Triclinic Ag2Zn2In2Te3Se3 from first principles

This crystal was modelled from AgZnInTe3 (Cm; itself a constructed crystal) by replacing 50% of the Te by Se in an ordered pattern.

How was it computed?
Our DFT code relaxed the cell in r2SCAN, with our DFT code's soft PAW datasets, plane waves to 500 eV, Gaussian smearing of 0.02 eV. That geometry also served for the hybrid HSE06 (VASP).

Computing times, on virtual CPUs of a shared AMD EPYC server
Method | k-points | One run
r2SCAN (our DFT code) | 4×4×3 | 3.9 min on 1 CPU
HLE17 (VASP) | 4×4×3 | not given
r2SCAN+D4+SOC (our DFT code) | 4×4×3 | 6.8 min on 4 CPUs
HSE06 (VASP) | 2×2×2 | not given
HISS (our DFT code) | 2×2×2 | 2.8 min on 1 CPU
One run is the wall time to compute the 12-atom cell from scratch, at fixed geometry with those k-points, plus any analysis of its bands, orbitals and charges, which differs between methods. Semilocal runs correct the energies, forces and stresses of HISS (our DFT code) for a coarse k-mesh, and a single run's time leaves them out.

Spin-orbit coupling is left out of the properties listed below, though the crystal holds Te.

Where are the atoms?
data_Ag2Zn2In2Te3Se3
_symmetry_space_group_name_H-M 'P1'
_symmetry_Int_Tables_number 1
_cell_length_a 7.495
_cell_length_b 7.547
_cell_length_c 7.564
_cell_angle_alpha 100.41
_cell_angle_beta 99.64
_cell_angle_gamma 119.64
loop_
_atom_site_label
_atom_site_fract_x
_atom_site_fract_y
_atom_site_fract_z
Zn1 0.3227 0.6603 0.0107
Zn2 0.83 0.1496 0.5097
Ag1 0.995 0.976 0.9825
Ag2 0.5207 0.5008 0.5173
In1 0.6702 0.3285 0.0014
In2 0.1635 0.8344 0.5021
Se1 0.5569 0.1958 0.625
Se2 0.0504 0.7003 0.1251
Te1 0.3697 0.377 0.1275
Se3 0.8806 0.885 0.6135
Te2 0.7021 0.0216 0.1367
Te3 0.1999 0.5284 0.6388

What does the calculation predict?
Method | Band gap (eV) | Formation energy (eV/atom) | Volume per atom (Å³)
r2SCAN | 0.27 | −0.511 | 29.07
HSE06 | 0.76 | n/a | n/a

The r2SCAN gap is so narrow that the bands may be crossed or inverted. The hybrid HISS in our DFT code disagrees on the band gap, giving 1.13 eV. The machine-learned potential PET-OMAD-S disagrees on the formation energy, giving −0.350 eV/atom. Local-orbital PBEsol in the program CP2K has no result, as its relaxation didn't settle in 14 steps.

What is known of its stability?
At 0 K, r2SCAN finds no imaginary vibration at the zone centre. Its r2SCAN energy of mixing from AgZnInTe3 and AgZnInSe3 in the Cm structure is +11 meV/atom.